Relaxed point defects in NaNbS6 (Cc)

Each is one defect in a periodic cell, named by the atoms that it adds and removes. Nearby atoms may have rearranged, and its site needn't be the most stable one. Unless it was free, the lattice is the bulk crystal's, which may come from another functional.

Na in place of one Nb atom (Na7Nb5S36, charge -1, atomic moments summing to 0.6 μB), loosely relaxed in r2SCAN+rVV10:
48
Lattice="-2.8128 6.295 -7.1418 2.8128 6.295 7.1418 8.3277 0 -7.1454" pbc="T T T"
S 3.733 6.82 -9.378
Nb 1.22 6.543 -8.91
S 6.974 4.454 -8.786
S 7.666 8.809 -8.559
S 6.339 5.963 -7.576
S -0.845 5.979 -7.325
Na 4.666 8.453 -7.177
S 2.173 4.941 -7.101
S 5.82 11.206 -7.066
S 5.387 1.798 -7.027
S 1.736 8.096 -6.973
S 3.313 5.921 -5.713
S 6.968 12.225 -5.711
Na 7.973 6.311 -5.418
Nb 0.801 6.108 -5.305
S 2.902 1.837 -5.167
S -0.695 8.07 -5.104
S 7.535 3.689 -4.986
S 6.332 8.321 -4.9
S -0.089 3.789 -4.85
S 3.517 10.184 -4.737
S -1.325 6.587 -3.841
S 5.932 6.797 -3.651
S 5.335 1.506 -3.567
Na 7.831 10.422 -3.612
Na 4.189 4.261 -3.544
S 8.7 4.377 -3.549
Na 0.546 10.379 -3.529
S 1.201 4.468 -3.408
S 1.706 7.614 -3.38
S 9.14 7.757 -3.402
S 4.913 10.918 -3.419
S 10.277 6.616 -2.148
S 2.715 6.54 -1.961
Nb 7.751 6.501 -1.809
Nb 0.166 6.418 -1.704
S 6.281 4.479 -1.576
S 2.529 10.848 -1.541
S 3.201 2.544 -1.184
S 6.801 8.776 -1.21
S 5.638 5.908 -0.239
Na 0.061 2.002 -0.09
Na 3.679 8.438 -0.03
S 1.096 4.68 0.114
S 0.593 8.225 0.073
S 2.28 5.462 1.495
Nb 7.254 6.169 1.792
S 5.146 6.734 3.358

Na in place of one Nb atom (Na7Nb5S36, charge -3, atomic moments summing to 0.7 μB), relaxed in r2SCAN+rVV10:
48
Lattice="-2.8128 6.295 -7.1418 2.8128 6.295 7.1418 8.3277 0 -7.1454" pbc="T T T"
S 3.721 6.723 -9.33
S 7.015 4.473 -8.862
Nb 1.18 6.495 -8.9
S 7.708 8.843 -8.537
S 6.422 5.956 -7.59
S -0.911 5.985 -7.345
Na 4.845 8.414 -7.213
Na 8.268 2.256 -7.13
S 2.099 4.891 -7.098
S 5.393 1.812 -6.965
S 1.721 8.071 -7.004
S 5.778 11.19 -7.004
S 3.3 5.896 -5.779
S 6.952 12.205 -5.664
Na 8.047 6.155 -5.393
Nb 0.763 6.127 -5.344
S 2.92 1.882 -5.112
S -0.749 8.105 -5.139
S -0.123 3.793 -4.858
S 6.43 8.255 -4.931
S 3.438 10.205 -4.77
S 7.318 3.599 -4.679
S -1.335 6.606 -3.86
Na 4.488 4.299 -3.728
S 5.938 6.771 -3.578
Na 7.798 10.298 -3.609
S 5.327 1.446 -3.487
S 1.237 4.501 -3.485
S 1.714 7.662 -3.479
S 9.087 7.694 -3.417
S 4.844 10.845 -3.43
S 8.603 4.327 -3.292
S 2.81 6.551 -2.163
S 10.266 6.693 -2.063
Nb 0.254 6.444 -1.776
Nb 7.715 6.483 -1.761
S 2.452 10.838 -1.556
S 6.212 4.494 -1.451
S 3.176 2.516 -1.201
S 6.817 8.805 -1.152
S 5.633 5.995 -0.184
S 1.223 4.796 -0.038
S 0.764 8.157 -0.037
Na 3.613 8.257 0.016
S 2.551 5.644 1.241
Nb 7.23 6.176 1.837
S 5.118 6.759 3.379
Na 3.134 4.262 3.588

Na in place of one S atom (Na7Nb6S35, charge +1), loosely relaxed in r2SCAN+rVV10:
48
Lattice="-2.8128 6.295 -7.1418 2.8128 6.295 7.1418 8.3277 0 -7.1454" pbc="T T T"
S 3.683 6.72 -9.222
Nb 1.168 6.489 -8.867
Na 6.989 9.151 -8.75
S 7.053 4.419 -8.658
S 6.553 5.971 -7.421
S -0.927 5.956 -7.316
Na 8.327 2.062 -7.106
S 5.863 11.161 -7.071
S 5.383 1.757 -7.024
S 2.086 4.914 -7.005
S 1.549 8.137 -6.963
Na 4.336 8.348 -6.825
S 6.991 12.196 -5.701
S 3.209 5.963 -5.649
Nb 8.233 6.177 -5.399
Nb 0.703 6.118 -5.266
S 6.768 8.144 -5.196
S 2.962 1.794 -5.144
S -0.78 8.105 -4.981
S 7.252 3.858 -4.887
S -0.266 3.845 -4.819
S 3.608 10.091 -4.739
S 6.121 6.712 -3.852
Na 4.261 4.184 -3.631
S -1.364 6.71 -3.58
Na 7.906 10.434 -3.592
S 5.368 1.421 -3.468
S 1.188 4.399 -3.478
S 8.633 4.52 -3.526
S 9.159 7.68 -3.509
S 4.951 10.837 -3.378
S 1.62 7.656 -3.35
S 10.254 6.617 -2.154
S 2.874 6.605 -2.133
Nb 7.738 6.464 -1.79
Nb 0.398 6.241 -1.697
S 6.257 4.452 -1.544
S 2.456 10.801 -1.501
S 3.051 2.487 -1.251
S 6.835 8.753 -1.241
S 5.658 5.903 -0.226
S 0.623 8.047 -0.077
Na 3.489 8.372 0.102
S 1.297 4.784 0.151
S 2.452 5.892 1.402
Nb 7.284 6.113 1.822
Na 3.705 4.2 3.135
S 5.18 6.681 3.359

Na in place of one S atom (Na7Nb6S35, charge +3), loosely relaxed in r2SCAN+rVV10:
48
Lattice="-2.8128 6.295 -7.1418 2.8128 6.295 7.1418 8.3277 0 -7.1454" pbc="T T T"
Na 5.767 7.924 -10.362
S 3.518 6.954 -9.102
Nb 1.097 6.411 -8.965
S 6.984 4.681 -8.738
S -0.914 5.816 -7.431
Na 8.25 2.141 -7.284
S 6.544 6.036 -7.252
S 2.123 4.841 -7.179
S 5.405 1.767 -7.006
S 5.954 11.147 -6.963
Na 4.561 8.44 -6.813
S 1.01 8.5 -6.833
S 3.282 5.869 -5.823
S 7.031 12.262 -5.616
Nb 0.8 5.922 -5.45
S -0.568 8.052 -5.486
Nb 8.259 6.077 -5.287
S 2.91 1.777 -5.152
S 6.731 8.037 -5.044
S 7.405 3.725 -4.805
S -0.48 4.055 -4.776
S 3.6 10.086 -4.726
S 6.179 6.544 -3.755
Na 4.306 4.24 -3.699
Na 0.626 10.426 -3.715
S 1.559 7.524 -3.631
Na 7.787 10.264 -3.554
S 5.237 1.5 -3.496
S 1.062 4.477 -3.442
S 8.779 4.457 -3.421
S 9.197 7.622 -3.438
S 4.956 10.833 -3.408
S 2.828 6.6 -2.319
Nb 7.809 6.387 -1.709
Nb 0.383 6.358 -1.649
S 2.509 10.685 -1.619
S 2.976 2.432 -1.484
S 6.309 4.38 -1.491
S -0.341 8.701 -1.271
S 6.847 8.693 -1.246
Na 3.919 8.296 -0.298
S 5.691 5.85 -0.208
S 1.382 4.877 0.116
S 0.902 7.97 0.207
S 2.453 5.963 1.44
Nb 7.3 6.111 1.81
S 5.16 6.587 3.278
S 1.999 6.557 5.034

Na in place of one S atom (Na7Nb6S35, charge -1), loosely relaxed in r2SCAN+rVV10:
48
Lattice="-2.8128 6.295 -7.1418 2.8128 6.295 7.1418 8.3277 0 -7.1454" pbc="T T T"
S 3.724 6.737 -9.231
Na 6.921 8.933 -8.913
Nb 1.212 6.503 -8.849
S 6.949 4.442 -8.637
S 6.504 6.04 -7.413
S -0.91 5.997 -7.305
Na 8.313 2.17 -7.126
S 5.866 11.125 -7.111
S 5.39 1.719 -7.041
S 2.106 4.94 -6.965
S 1.582 8.143 -6.94
Na 4.374 8.331 -6.787
S 7.007 12.157 -5.744
S 3.207 5.992 -5.592
Nb 8.294 6.226 -5.56
S 2.984 1.768 -5.157
Nb 0.688 6.13 -5.211
S 6.71 8.145 -5.16
S -0.815 8.111 -4.978
S 7.203 3.858 -4.942
S -0.26 3.85 -4.827
S 3.619 10.08 -4.71
S 6.093 6.678 -3.825
Na 7.965 10.403 -3.67
Na 4.247 4.224 -3.592
S 8.618 4.529 -3.628
S -1.383 6.672 -3.592
S 9.099 7.682 -3.56
S 5.391 1.406 -3.488
S 1.168 4.378 -3.422
S 4.982 10.835 -3.371
S 1.58 7.662 -3.297
S 10.239 6.652 -2.209
S 2.894 6.647 -2.1
Nb 7.723 6.445 -1.825
S 6.271 4.408 -1.563
Nb 0.399 6.21 -1.579
S 2.47 10.825 -1.482
S 3.118 2.501 -1.257
S 6.82 8.723 -1.23
S 5.666 5.854 -0.227
S 0.565 8.201 -0.033
S 1.439 4.748 0.143
Na 3.388 8.356 0.147
S 2.502 5.956 1.483
Nb 7.308 6.087 1.805
Na 3.682 4.192 3.182
S 5.227 6.669 3.376

Na in place of one S atom (Na7Nb6S35, charge -3), loosely relaxed in r2SCAN+rVV10:
48
Lattice="-2.8128 6.295 -7.1418 2.8128 6.295 7.1418 8.3277 0 -7.1454" pbc="T T T"
Na 6.109 7.054 -10.396
S 3.731 6.59 -9.312
S 6.996 4.646 -8.864
Nb 1.064 6.356 -8.943
S 7.608 8.717 -8.465
S -0.852 5.826 -7.323
S 6.522 5.939 -7.342
S 5.676 1.771 -7.198
S 1.641 8.09 -7.138
Na 4.545 8.401 -7.103
S 2.126 4.898 -6.953
S 5.774 11.196 -7.011
S 3.299 6.05 -5.692
S 6.977 12.201 -5.684
S 3.18 2.024 -5.517
Nb 8.191 6.065 -5.363
Nb 0.768 6.248 -5.279
S -0.895 8.001 -5.228
S 6.684 8.057 -5.113
S 7.236 3.793 -4.853
S 3.494 10.137 -4.89
S -0.426 4.13 -4.678
Na 4.116 4.113 -3.694
S 6.116 6.632 -3.749
Na 7.754 10.283 -3.633
Na 0.666 10.438 -3.582
S 5.34 1.419 -3.455
S 8.624 4.425 -3.476
S 9.223 7.582 -3.541
S 4.858 10.742 -3.488
S 1.183 4.566 -3.429
S 1.59 7.762 -3.446
S 2.948 6.816 -2.191
Nb 7.801 6.469 -1.786
Nb 0.48 6.427 -1.688
S 6.133 4.58 -1.5
S 3.024 2.387 -1.338
S 7.087 8.839 -1.302
S 2.602 10.492 -1.27
Na 0.253 2.086 -0.262
S 5.679 6.189 -0.209
S 1.246 4.85 0.049
S 0.66 8.166 0.127
Na 3.563 8.419 0.397
S 2.392 5.87 1.424
Nb 7.178 6.216 1.858
S 5.101 6.43 3.557
S 2.014 6.465 4.909

Nb in place of one Na atom (Na5Nb7S36, charge +2, atomic moments summing to 1.7 μB), relaxed in r2SCAN+rVV10:
48
Lattice="-2.8128 6.295 -7.1418 2.8128 6.295 7.1418 8.3277 0 -7.1454" pbc="T T T"
Na 5.239 4.093 -10.676
S 3.591 6.891 -9.223
Nb 1.09 6.618 -9.079
S 7.299 4.396 -8.591
S 7.758 8.74 -8.344
S 1.864 4.979 -7.27
S 6.657 5.863 -7.307
S 1.119 8.104 -7.082
S 5.691 1.798 -6.967
Na 4.642 8.404 -6.985
S 5.887 11.147 -6.909
S 3.045 5.965 -5.92
S 7.028 12.251 -5.576
S 3.038 2.027 -5.302
Nb 0.556 6.054 -5.347
Nb 8.329 6.125 -5.295
S -1.128 7.964 -5.032
S 6.803 8.095 -5.032
S 7.418 3.807 -4.855
S 3.429 10.272 -4.856
S -0.016 3.708 -4.735
Na 4.267 4.421 -3.817
Na 0.504 10.372 -3.782
S 6.238 6.638 -3.707
S -1.434 6.462 -3.645
S 1.552 7.698 -3.617
S 5.302 1.618 -3.477
S 1.326 4.573 -3.46
S 4.807 10.907 -3.483
S 8.754 4.422 -3.435
S 9.278 7.651 -3.395
S 2.834 6.795 -2.314
Nb 7.878 6.406 -1.708
Nb 0.354 6.452 -1.739
S 2.199 11.098 -1.673
S 6.265 4.493 -1.472
S 2.294 2.119 -1.171
S 7.206 8.824 -1.224
S 5.732 6.088 -0.302
Na 3.687 8.5 -0.128
Nb 0.054 1.313 0.125
S 1.394 4.938 0.095
S 0.834 8.076 0.131
S 1.333 11.723 0.108
S 2.51 6.01 1.428
Nb 7.264 6.263 1.773
S 5.165 6.88 3.118
S 2.123 6.535 5.036

Nb in place of one Na atom (Na5Nb7S36, charge -2), loosely relaxed in r2SCAN+rVV10:
48
Lattice="-2.8128 6.295 -7.1418 2.8128 6.295 7.1418 8.3277 0 -7.1454" pbc="T T T"
S 4.289 6.554 -12.727
S 6.915 6.321 -10.669
Na 5.255 4.136 -10.605
S 3.679 6.802 -9.294
Nb 1.173 6.507 -8.95
S 7.242 4.086 -8.359
S 7.654 8.629 -8.307
S -0.958 5.914 -7.472
S 6.645 5.767 -7.309
Na 4.753 8.591 -7.232
S 1.517 8.157 -7.089
S 5.908 11.197 -7.06
S 5.271 1.817 -7.021
S 2.077 4.993 -7.045
Nb 7.952 2.145 -6.691
S 3.125 6.127 -5.712
S -1.094 8.135 -5.573
Nb 0.526 6.171 -5.367
Nb 8.252 5.987 -5.217
S 7.149 3.641 -5.097
S 6.706 7.962 -5.069
S -0.205 3.788 -4.927
S 3.722 10.087 -4.84
Na 4.156 4.252 -3.719
S 6.138 6.492 -3.748
S 1.164 4.477 -3.573
S 5.298 1.48 -3.496
S 1.479 7.752 -3.508
Na 0.369 10.442 -3.467
S 5.092 10.868 -3.539
S 9.134 7.767 -3.361
S 8.849 4.624 -3.181
S 2.776 6.707 -2.301
S 10.385 7.03 -1.875
Nb 0.243 6.359 -1.787
Nb 7.797 6.354 -1.708
S 6.138 4.44 -1.591
S 2.537 10.735 -1.625
S 3.03 2.487 -1.391
S 6.761 8.764 -1.309
S 5.619 5.9 -0.252
Na 3.695 8.387 -0.09
S 1.324 4.85 0.12
S 0.765 7.978 0.16
S 2.451 5.898 1.475
Nb 7.332 6.166 1.744
S 5.673 8.07 1.981
S 5.181 6.581 3.298

Nb in place of one Na atom (Na5Nb7S36, charge +3, atomic moments summing to 0.9 μB), relaxed in r2SCAN+rVV10:
48
Lattice="-2.8128 6.295 -7.1418 2.8128 6.295 7.1418 8.3277 0 -7.1454" pbc="T T T"
S 4.258 6.163 -12.754
S 3.551 6.94 -9.207
Nb 1.056 6.652 -9.024
S 7.472 4.05 -8.472
S 7.629 8.54 -8.373
S 1.89 5.002 -7.273
S 6.726 5.609 -7.34
S 1.112 8.173 -7.069
Nb 8.298 1.69 -7.003
S 5.551 1.886 -6.956
S -1.491 5.584 -7.039
Na 4.677 8.45 -7.006
S 5.957 11.265 -6.884
S 3.07 6.011 -5.943
Nb 0.575 6.061 -5.377
S 2.981 2.023 -5.274
Nb 8.358 6.079 -5.308
S 6.777 8.001 -5.068
S -1.128 7.938 -5.011
S 7.484 3.695 -4.923
S -0.041 3.701 -4.816
S 3.493 10.285 -4.842
Na 4.254 4.424 -3.827
Na 0.564 10.373 -3.837
S -1.419 6.375 -3.699
S 6.256 6.551 -3.723
S 1.559 7.643 -3.565
Na 8.005 10.369 -3.578
S 8.82 4.326 -3.496
S 1.333 4.52 -3.546
S 4.852 10.965 -3.476
S 5.242 1.666 -3.441
S 9.228 7.675 -3.396
S 2.846 6.702 -2.299
Nb 0.374 6.298 -1.738
Nb 7.859 6.452 -1.692
S 2.131 11.154 -1.644
S 6.33 4.483 -1.443
S 7.09 8.842 -1.26
S 2.268 2.21 -1.126
S 5.725 6.06 -0.284
Na 3.685 8.502 -0.166
S 0.775 7.995 0.075
S 1.531 4.932 0.162
S 2.539 6.111 1.477
Nb 7.241 6.304 1.798
S 5.143 6.88 3.166
S 2.087 6.672 5.117

Nb in place of one Na atom (Na5Nb7S36, charge +1, atomic moments summing to 0.8 μB), loosely relaxed in r2SCAN+rVV10:
48
Lattice="-2.8128 6.295 -7.1418 2.8128 6.295 7.1418 8.3277 0 -7.1454" pbc="T T T"
Na 5.247 4.103 -10.723
S 3.61 6.935 -9.257
Nb 1.105 6.641 -9.105
S 7.347 4.337 -8.556
S 7.764 8.717 -8.333
S 1.862 4.996 -7.272
S 6.692 5.834 -7.31
S 5.644 1.797 -7.016
S -1.463 5.453 -6.97
S 1.126 8.082 -7.045
Na 4.57 8.455 -6.975
S 5.817 11.157 -6.95
S 3.072 5.953 -5.924
S 7.067 12.327 -5.674
S 3.018 2.034 -5.317
Nb 0.57 6.061 -5.332
Nb 8.356 6.117 -5.293
S 6.818 8.081 -5.066
S -1.161 7.937 -5.031
S 7.443 3.785 -4.902
S 3.432 10.277 -4.847
S 0.007 3.702 -4.722
Na 4.265 4.401 -3.828
S 6.232 6.621 -3.755
Na 0.498 10.383 -3.701
S -1.403 6.418 -3.609
S 1.552 7.71 -3.604
S 5.315 1.637 -3.525
S 1.355 4.564 -3.452
S 4.846 10.936 -3.519
S 8.741 4.391 -3.437
S 9.309 7.621 -3.361
S 2.854 6.807 -2.318
Nb 0.38 6.426 -1.73
Nb 7.824 6.392 -1.718
S 2.212 11.15 -1.641
S 6.143 4.506 -1.498
S 7.147 8.829 -1.267
S 2.264 2.033 -1.127
S 5.674 6.103 -0.306
Na 3.702 8.533 -0.144
S 1.439 4.925 0.107
S 0.856 8.063 0.132
Nb 0.08 1.371 0.182
S 2.533 6.008 1.451
Nb 7.257 6.275 1.746
S 5.157 6.893 3.119
S 2.07 6.503 5.165

Nb in place of one Na atom (Na5Nb7S36, charge -1, atomic moments summing to 0.9 μB), loosely relaxed in r2SCAN+rVV10:
48
Lattice="-2.8128 6.295 -7.1418 2.8128 6.295 7.1418 8.3277 0 -7.1454" pbc="T T T"
S 4.305 6.338 -12.84
S 6.894 6.358 -10.677
Na 5.255 4.159 -10.617
S 3.678 6.762 -9.272
Nb 1.159 6.511 -8.945
S 7.239 4.104 -8.415
S 7.643 8.645 -8.26
S -0.977 5.92 -7.479
S 6.63 5.753 -7.32
Na 4.733 8.418 -7.153
S 1.495 8.182 -7.098
S 5.266 1.87 -7.016
S 2.061 4.998 -7.042
S 6.042 11.347 -6.947
Nb 7.996 2.186 -6.781
S 3.112 6.13 -5.708
S -1.126 8.137 -5.551
Nb 0.519 6.187 -5.373
S 7.142 3.584 -5.155
Nb 8.249 5.945 -5.235
S 2.865 1.838 -5.127
S 6.68 7.908 -5.07
S -0.231 3.813 -4.932
S 3.722 10.129 -4.872
S 6.152 6.451 -3.727
Na 4.135 4.265 -3.626
S 1.141 4.499 -3.583
S 5.332 1.494 -3.465
S 1.476 7.763 -3.511
Na 0.34 10.401 -3.473
S 5.073 10.882 -3.532
S 9.122 7.772 -3.435
S 8.843 4.609 -3.173
S 2.755 6.712 -2.29
S 10.361 7.035 -1.945
Nb 0.223 6.374 -1.793
Nb 7.824 6.429 -1.722
S 2.512 10.749 -1.635
S 6.396 4.414 -1.489
S 3.002 2.491 -1.405
S 6.776 8.777 -1.32
S 5.683 5.896 -0.239
Na 3.671 8.417 -0.076
S 1.302 4.821 0.08
S 0.759 7.95 0.181
S 2.44 5.829 1.454
Nb 7.282 6.215 1.802
S 5.171 6.61 3.29

Nb in place of one Na atom (Na5Nb7S36, charge -3, atomic moments summing to 0.9 μB), loosely relaxed in r2SCAN+rVV10:
48
Lattice="-2.8128 6.295 -7.1418 2.8128 6.295 7.1418 8.3277 0 -7.1454" pbc="T T T"
S 4.327 6.556 -12.716
S 6.919 6.356 -10.652
Na 5.234 4.166 -10.574
S 3.693 6.754 -9.313
Nb 1.18 6.488 -8.953
S 7.253 4.114 -8.349
S 7.675 8.643 -8.304
S -0.958 5.935 -7.458
S 6.658 5.78 -7.288
Na 4.742 8.573 -7.249
S 5.236 1.82 -7.061
S 1.58 8.145 -7.126
S 5.861 11.163 -7.087
S 2.069 4.987 -7.042
Nb 7.959 2.138 -6.633
S 3.146 6.097 -5.708
S -1.036 8.197 -5.641
Nb 0.538 6.184 -5.338
Nb 8.265 6.001 -5.186
S 7.089 3.644 -5.084
S 6.711 7.968 -5.068
S -0.221 3.811 -4.898
S 3.689 10.064 -4.846
S 6.136 6.477 -3.771
Na 4.153 4.215 -3.748
S 1.173 4.481 -3.556
S 5.083 10.847 -3.571
S 5.308 1.434 -3.514
S 1.487 7.752 -3.505
Na 0.39 10.447 -3.484
S 9.122 7.802 -3.314
S 8.89 4.657 -3.167
S 2.791 6.715 -2.291
S 10.407 7.068 -1.859
Nb 0.251 6.353 -1.772
Nb 7.771 6.346 -1.705
S 6.103 4.427 -1.648
S 2.535 10.725 -1.607
S 3.07 2.485 -1.403
S 6.648 8.738 -1.332
S 5.578 5.862 -0.281
Na 3.717 8.398 -0.094
S 1.332 4.865 0.145
S 0.782 7.998 0.169
S 2.459 5.928 1.488
Nb 7.304 6.146 1.71
S 5.662 8.058 1.997
S 5.174 6.564 3.313

Nb in place of one S atom (Na6Nb7S35, charge +1), loosely relaxed in r2SCAN+rVV10:
48
Lattice="-2.8128 6.295 -7.1418 2.8128 6.295 7.1418 8.3277 0 -7.1454" pbc="T T T"
Nb 6.892 6.321 -10.707
S 4.64 6.699 -9.826
Nb 0.99 6.418 -8.907
S 7.007 4.685 -8.617
S 7.719 8.778 -8.294
S -1.049 6.067 -7.535
S 1.735 8.107 -7.256
Na 4.754 8.347 -7.287
S 2.13 4.911 -7.179
Na 8.26 2.234 -7.098
S 6.478 6.008 -7.12
S 5.774 11.114 -7.061
S 5.456 1.725 -6.917
S 3.179 5.984 -5.787
S 6.992 12.01 -5.683
Nb 0.667 6.291 -5.587
Nb 8.203 6.133 -5.237
S 2.991 1.831 -5.098
S -0.961 8.086 -5.099
S 6.637 8.085 -5.052
S -0.816 4.347 -4.873
S 3.565 10.082 -4.778
S 7.289 3.832 -4.731
Na 4.438 4.141 -3.817
S 6.079 6.656 -3.696
S 0.8 4.675 -3.646
Na 0.392 10.396 -3.64
S 1.457 7.675 -3.523
S 8.663 4.501 -3.368
S 9.125 7.723 -3.432
Na 7.551 10.152 -3.388
S 5.616 1.249 -3.346
S 4.819 10.761 -3.327
S 2.78 6.645 -2.313
S 10.271 6.686 -2.096
Nb 7.748 6.462 -1.705
S 3.222 2.527 -1.489
S 6.204 4.509 -1.514
Nb 0.395 6.513 -1.516
S 2.312 10.744 -1.53
S 6.87 8.76 -1.074
S 5.648 5.932 -0.153
Na 3.814 8.29 -0.177
S 1.281 4.89 0.189
S 0.784 8.186 0.265
S 2.412 5.96 1.513
Nb 7.328 6.095 1.873
S 5.19 6.626 3.285

Nb in place of one S atom (Na6Nb7S35, charge +3), loosely relaxed in r2SCAN+rVV10:
48
Lattice="-2.8128 6.295 -7.1418 2.8128 6.295 7.1418 8.3277 0 -7.1454" pbc="T T T"
S 3.569 6.734 -9.211
Nb 1.081 6.447 -8.866
S 7.324 4.589 -8.502
S 7.522 9.077 -8.247
S 6.441 6.042 -7.292
S -0.919 5.823 -7.215
Na 8.203 1.502 -7.092
Na 4.512 8.524 -7.08
S 5.262 1.8 -7.025
S 2.079 4.911 -7.008
S 5.764 11.232 -6.979
S 1.53 8.086 -6.901
S 8.2 3.927 -5.691
S 3.216 5.991 -5.697
S 6.854 12.219 -5.565
Nb 8.243 6.41 -5.505
Nb 0.755 6.047 -5.177
S 2.849 1.769 -5.096
S -0.801 7.953 -5.056
S 6.509 8.123 -5.046
S 3.474 10.115 -4.736
S -0.047 3.719 -4.606
S 9.025 4.568 -3.894
S 6.17 6.469 -3.879
Na 4.322 4.151 -3.789
Na 0.692 10.419 -3.794
S -1.415 6.601 -3.674
S 9.137 7.718 -3.451
S 5.239 1.457 -3.423
Na 7.758 10.455 -3.439
S 4.819 10.839 -3.366
S 1.383 4.336 -3.314
S 1.719 7.597 -3.348
S 10.166 6.488 -2.188
Nb 7.712 6.469 -1.767
S 6.339 4.39 -1.627
S 2.551 6.607 -1.648
Nb 0.03 6.867 -1.642
S 2.444 10.748 -1.48
S 6.725 8.734 -1.293
S 2.855 2.552 -1.008
Nb 1.416 4.572 -0.557
S 5.63 5.808 -0.31
Na 3.938 8.502 -0.11
S 0.657 8.425 0.199
S 2.392 5.955 1.051
Nb 7.165 6.121 1.857
S 5.04 6.683 3.42

Nb in place of one S atom (Na6Nb7S35, charge -1), loosely relaxed in r2SCAN+rVV10:
48
Lattice="-2.8128 6.295 -7.1418 2.8128 6.295 7.1418 8.3277 0 -7.1454" pbc="T T T"
S 4.359 6.045 -12.477
Nb 6.235 6.556 -10.89
S 4.243 6.689 -9.437
S 7.002 8.299 -9.296
Nb 0.91 6.371 -8.894
S 6.823 5.049 -8.824
S -1.064 5.972 -7.398
S 1.699 8.035 -7.234
Na 4.959 8.404 -7.249
S 1.995 4.83 -7.079
S 6.187 5.769 -6.998
S 6.068 11.221 -6.949
S 5.555 1.807 -6.832
S 3.164 5.885 -5.767
Nb 0.69 6.274 -5.442
Nb 8.212 6.185 -5.33
S -0.907 8.085 -5.249
S 2.97 1.819 -5.079
S 6.798 8.185 -5.047
S 3.66 10.121 -4.849
S 7.347 3.862 -4.642
S -0.835 4.529 -4.617
Na 4.409 4.195 -3.651
S 6.162 6.769 -3.669
S 1.705 7.778 -3.55
Na 0.284 10.268 -3.592
S 0.934 4.65 -3.49
S 9.208 7.748 -3.484
S 8.711 4.686 -3.377
Na 7.588 10.125 -3.3
S 4.852 10.753 -3.319
S 5.396 1.288 -3.233
S 2.881 6.697 -2.248
Nb 0.376 6.681 -1.738
Nb 7.867 6.5 -1.64
S 2.243 10.675 -1.479
S 3.09 2.494 -1.356
S 6.359 4.51 -1.438
S 6.979 8.795 -1.015
Na 0.051 2.284 -0.067
S 5.782 5.971 -0.13
S 1.086 4.92 -0.019
Na 3.471 8.231 0.127
S 0.688 8.123 0.226
S 2.384 5.664 1.36
Nb 7.398 6.145 1.948
S 5.136 6.585 3.266
S 2.027 6.75 5.037

Nb in place of one S atom (Na6Nb7S35, charge -3), loosely relaxed in r2SCAN+rVV10:
48
Lattice="-2.8128 6.295 -7.1418 2.8128 6.295 7.1418 8.3277 0 -7.1454" pbc="T T T"
S 4.993 6.221 -12.543
Nb 6.413 6.588 -10.804
S 4.368 6.631 -9.432
S 7.176 8.346 -9.22
Nb 0.895 6.386 -9.123
S 6.963 4.968 -8.783
S -0.929 6.047 -7.38
S 1.737 8.014 -7.367
Na 4.878 8.53 -7.389
S 1.998 4.881 -7.133
S 6.386 5.94 -7.06
S 5.638 11.16 -6.907
S 5.44 1.745 -6.804
S 3.259 5.89 -5.851
Nb 0.817 6.319 -5.391
Nb 8.263 6.166 -5.256
S -0.675 8.168 -5.195
S 2.761 1.888 -5.084
S 6.857 8.186 -5.092
S 3.338 10.078 -4.874
S 7.264 3.859 -4.652
S -0.681 4.534 -4.591
Na 4.277 4.095 -3.772
S 6.118 6.793 -3.724
Na 0.289 10.268 -3.469
S 4.721 10.719 -3.506
S 5.464 1.094 -3.36
S 1.073 4.657 -3.442
S 1.792 7.75 -3.446
S 9.211 7.677 -3.361
Na 7.536 10.248 -3.43
S 8.59 4.617 -3.296
S 2.97 6.646 -2.169
S 10.24 6.593 -1.951
S 5.98 4.626 -1.589
Nb 7.715 6.448 -1.582
Nb 0.483 6.631 -1.616
S 3.118 2.505 -1.466
S 2.254 10.716 -1.446
S 6.94 8.817 -1.046
S 5.507 6.051 -0.211
Na 0.056 2.151 0.133
S 1.158 4.851 0.098
Na 3.554 8.321 0.052
S 0.838 8.093 0.345
S 2.424 5.61 1.506
Nb 7.08 6.118 1.875
S 4.918 6.639 3.251

Nb in place of one S atom (Na6Nb7S35, charge +2, atomic moments summing to 0.8 μB), loosely relaxed in r2SCAN+rVV10:
48
Lattice="-2.8128 6.295 -7.1418 2.8128 6.295 7.1418 8.3277 0 -7.1454" pbc="T T T"
S 3.586 6.776 -9.215
Nb 1.096 6.496 -8.87
S 7.259 4.626 -8.513
S 7.613 9.104 -8.242
S 6.435 6.098 -7.28
S -0.918 5.859 -7.243
Na 8.215 1.517 -7.111
S 5.279 1.788 -7.05
S 2.073 4.905 -7.043
Na 4.514 8.507 -7.036
S 5.763 11.213 -6.971
S 1.548 8.066 -6.882
S 8.113 3.895 -5.656
S 3.219 5.943 -5.705
S 6.878 12.21 -5.581
Nb 8.267 6.361 -5.506
Nb 0.748 6.033 -5.195
S 2.873 1.793 -5.119
S -0.782 7.967 -5.075
S 6.54 8.107 -5.03
S -0.091 3.711 -4.672
S 3.494 10.135 -4.707
S 8.965 4.49 -3.864
S 6.171 6.453 -3.872
Na 4.239 4.17 -3.684
S -1.416 6.63 -3.682
Na 7.825 10.431 -3.458
S 5.263 1.491 -3.441
S 1.338 4.314 -3.356
S 1.72 7.571 -3.367
S 9.156 7.677 -3.447
S 4.849 10.88 -3.357
S 10.178 6.449 -2.175
Nb 7.718 6.437 -1.773
S 2.556 6.578 -1.667
Nb 0.035 6.866 -1.653
S 6.323 4.376 -1.595
S 2.441 10.797 -1.523
S 6.73 8.71 -1.31
S 2.889 2.622 -0.995
Nb 1.358 4.57 -0.565
S 5.636 5.816 -0.289
Na 3.815 8.496 -0.037
S 0.708 8.393 0.231
S 2.395 5.921 1.104
Nb 7.185 6.138 1.853
Na 3.473 4.175 3.293
S 5.068 6.719 3.412
